Relaxed structures: R-3m RbDyO2(10-14) on Pm-3m CsBr(110)

3 cells of RbDyO2(10-14) on 3 of CsBr(110), with [20-2-1] along [1-11]; the film is strained by +0.6% and −2.8% in the plane and +1.2% along its normal. The learned potential PET-MAD placed the film on the substrate, for up to three pairs of terminations. DFT then relaxed up to 6 Å on each side of the interface, with the rest of the substrate held and the rest of the film rigid, and the same atoms of each slab alone.

The interface (18 Br, 18 Cs, 24 Dy, 48 O and 24 Rb atoms), relaxed in r2SCAN+rVV10:
132
Lattice="4.2709 6.04 0 -8.5418 6.04 0 0 0 50.4" pbc="T T F"
Cs -4.271 3.019 6.609
Cs 0 3.019 6.609
Br -6.407 6.035 6.596
Br -2.136 6.035 6.596
Br 2.135 6.035 6.596
Cs -4.271 9.059 6.609
Br -2.144 3.018 9.614
Br 2.127 3.018 9.614
Cs -8.531 6.049 9.62
Cs -4.26 6.049 9.62
Cs 0.011 6.049 9.62
Br -2.144 9.058 9.614
Cs -4.271 3.02 12.649
Cs 0 3.02 12.649
Br -6.406 6.04 12.649
Br -2.135 6.04 12.649
Br 2.135 6.04 12.649
Cs -4.271 9.06 12.649
Cs 0 0 15.669
Br -2.135 3.02 15.669
Br 2.135 3.02 15.669
Cs -4.271 6.04 15.669
Cs 0 6.04 15.669
Br -2.135 9.06 15.669
Cs -4.26 3.025 18.671
Br -6.421 6.037 18.69
Br 2.121 6.001 18.749
Br -2.122 6.066 18.666
Cs -4.279 9.066 18.664
Cs 0.008 2.989 18.783
Br -2.128 3.16 21.65
Cs -4.236 6.138 21.561
Br -2.118 9.1 21.64
Cs 0.051 6.212 21.818
Cs -4.494 11.733 21.847
Br -6.57 8.815 21.949
Rb -0.817 2.015 24.663
Rb -3.716 3.853 24.658
O 3.518 5.067 24.841
O 0.632 7.003 24.794
Rb -6.512 5.964 24.9
O -2.164 9.111 25.194
Dy 1.305 4.908 25.283
Dy -1.559 6.979 25.323
Dy -4.379 8.981 25.267
O -1.002 4.707 25.446
O -3.842 6.721 25.355
O 1.851 2.699 25.504
O 1.255 4.888 27.443
O -4.453 8.883 27.441
O -1.602 6.864 27.467
Rb 1.142 7.748 27.63
Dy 1.8 2.625 27.728
Dy -1.059 4.622 27.715
Rb 3.989 5.726 27.658
Dy -3.91 6.636 27.714
Rb -1.728 9.717 27.778
O -0.458 2.457 28.012
O -3.305 4.476 28.009
O -6.145 6.481 27.998
O 1.801 2.628 30.027
O -1.046 4.641 30.027
O -3.893 6.654 30.027
Dy -0.476 2.43 30.305
Dy -3.323 4.443 30.305
Rb 1.657 5.452 30.305
Dy -6.17 6.457 30.305
Rb -1.19 7.466 30.305
Rb -4.037 9.479 30.305
O 0.092 0.217 30.582
O -2.755 2.231 30.582
O -5.602 4.244 30.582
O -0.508 2.382 32.611
O -3.355 4.396 32.611
O -6.202 6.409 32.611
Dy 0.063 0.171 32.889
Dy -2.785 2.184 32.889
Rb 2.196 3.193 32.889
Dy -5.632 4.198 32.889
Rb -0.652 5.207 32.889
Rb -3.499 7.22 32.889
O 2.054 6.012 33.166
O -0.793 8.025 33.166
O -3.64 10.038 33.166
O 0.03 0.123 35.195
O -2.817 2.137 35.195
O -5.664 4.15 35.195
Rb -0.114 2.948 35.472
Rb -2.961 4.961 35.472
Dy 2.025 5.965 35.472
Rb -5.808 6.974 35.472
Dy -0.823 7.979 35.472
Dy -3.67 9.992 35.472
O 2.592 3.753 35.749
O -0.255 5.766 35.749
O -3.102 7.779 35.749
O 1.992 5.918 37.778
O -0.855 7.931 37.778
O -3.702 9.944 37.778
Rb 0.425 0.689 38.056
Rb -2.423 2.702 38.056
Dy 2.563 3.707 38.056
Rb -5.27 4.716 38.056
Dy -0.285 5.72 38.056
Dy -3.132 7.733 38.056
O 0.283 3.507 38.333
O -2.564 5.521 38.333
O -5.411 7.534 38.333
O 2.545 3.686 40.348
O -0.302 5.699 40.348
O -3.15 7.713 40.348
Dy 0.301 3.531 40.67
Dy -2.546 5.544 40.67
Rb 2.375 6.466 40.696
Dy -5.394 7.558 40.67
Rb -0.473 8.479 40.696
Rb -3.32 10.493 40.696
O 0.848 1.284 40.919
O -1.999 3.298 40.919
O -4.847 5.311 40.919
O 0.246 3.452 42.957
O -2.602 5.465 42.957
O -5.449 7.478 42.957
Dy 0.773 1.18 43.091
Dy -2.074 3.194 43.091
Dy -4.921 5.207 43.091
O -1.44 1.069 43.381
O -4.287 3.082 43.381
O -7.135 5.095 43.381
Rb 2.935 4.235 43.717
Rb 0.088 6.249 43.717
Rb -2.759 8.262 43.717

The strained slab of R-3m RbDyO2(10-14) alone (24 Dy, 48 O and 24 Rb atoms), relaxed in r2SCAN+rVV10:
96
Lattice="4.2709 6.04 0 -8.5418 6.04 0 0 0 33.6" pbc="T T F"
Rb -0.832 1.923 7.352
Rb -3.679 3.936 7.352
Rb -6.527 5.949 7.352
O 3.536 5.08 7.634
O 0.689 7.094 7.634
O -2.158 9.107 7.634
Dy 1.321 4.968 7.924
Dy -1.526 6.981 7.924
Dy -4.374 8.994 7.924
O 1.856 2.705 8.042
O -0.991 4.719 8.042
O -3.838 6.732 8.042
O 1.247 4.865 10.076
O -1.6 6.878 10.076
O -4.447 8.892 10.076
Dy 1.792 2.615 10.33
Dy -1.055 4.629 10.33
Rb 3.986 5.719 10.327
Dy -3.902 6.642 10.33
Rb 1.139 7.733 10.327
Rb -1.709 9.746 10.327
O -0.452 2.462 10.624
O -3.299 4.476 10.624
O -6.146 6.489 10.624
O 1.808 2.637 12.646
O -1.039 4.65 12.646
O -3.886 6.664 12.646
Dy -0.468 2.439 12.923
Dy -3.315 4.452 12.923
Rb 1.665 5.462 12.924
Dy -6.163 6.466 12.923
Rb -1.183 7.475 12.924
Rb -4.03 9.488 12.924
O 0.1 0.227 13.2
O -2.748 2.24 13.2
O -5.595 4.253 13.2
O -0.5 2.392 15.229
O -3.348 4.405 15.229
O -6.195 6.418 15.229
Dy 0.07 0.18 15.507
Dy -2.777 2.194 15.507
Rb 2.203 3.203 15.507
Dy -5.625 4.207 15.507
Rb -0.644 5.216 15.507
Rb -3.492 7.229 15.507
O 2.062 6.021 15.784
O -0.786 8.034 15.784
O -3.633 10.048 15.784
O 0.038 0.133 17.813
O -2.81 2.146 17.813
O -5.657 4.159 17.813
Rb -0.106 2.957 18.091
Rb -2.953 4.971 18.091
Dy 2.032 5.975 18.091
Rb -5.801 6.984 18.091
Dy -0.815 7.988 18.091
Dy -3.663 10.001 18.091
O 2.6 3.762 18.368
O -0.247 5.775 18.368
O -3.095 7.789 18.368
O 2 5.927 20.397
O -0.848 7.94 20.397
O -3.695 9.954 20.397
Rb 0.432 0.698 20.675
Rb -2.415 2.712 20.675
Dy 2.57 3.716 20.674
Rb -5.263 4.725 20.675
Dy -0.277 5.729 20.674
Dy -3.124 7.743 20.674
O 0.291 3.517 20.951
O -2.557 5.53 20.951
O -5.404 7.543 20.951
O 2.552 3.695 22.967
O -0.295 5.708 22.967
O -3.142 7.722 22.967
Dy 0.308 3.54 23.288
Dy -2.539 5.554 23.288
Rb 2.382 6.475 23.314
Dy -5.386 7.567 23.288
Rb -0.465 8.489 23.314
Rb -3.313 10.502 23.314
O 0.855 1.294 23.538
O -1.992 3.307 23.538
O -4.839 5.32 23.538
O 0.253 3.461 25.575
O -2.594 5.474 25.575
O -5.442 7.488 25.575
Dy 0.78 1.19 25.709
Dy -2.067 3.203 25.709
Dy -4.914 5.216 25.709
O -1.433 1.078 26
O -4.28 3.091 26
O -7.127 5.104 26
Rb 2.943 4.245 26.336
Rb 0.095 6.258 26.336
Rb -2.752 8.271 26.336
